Relaxed crystal structures

Bi2CuO4 (P4/ncc), relaxed in PBEsol:
{"group": "P4/ncc", "origin": 2, "cell": {"a": 8.378, "c": 5.886}, "sites": [["Bi", "8f", 0.0832, 0.9168, 0.25], ["Cu", "4c", 0.25, 0.25, 0.0766], ["O", "16g", 0.044, 0.1491, 0.0916]]}
